Relaxed crystal structures

KTa(BO3)2 (R-3), relaxed in r2SCAN:
{"group": "R-3", "cell": {"a": 5.06, "c": 16.96}, "sites": [["K", "3a", 0, 0, 0], ["Ta", "3b", 0, 0, 0.5], ["B", "6c", 0, 0, 0.2335], ["O", "18f", 0.2075, -0.0983, 0.2344]]}
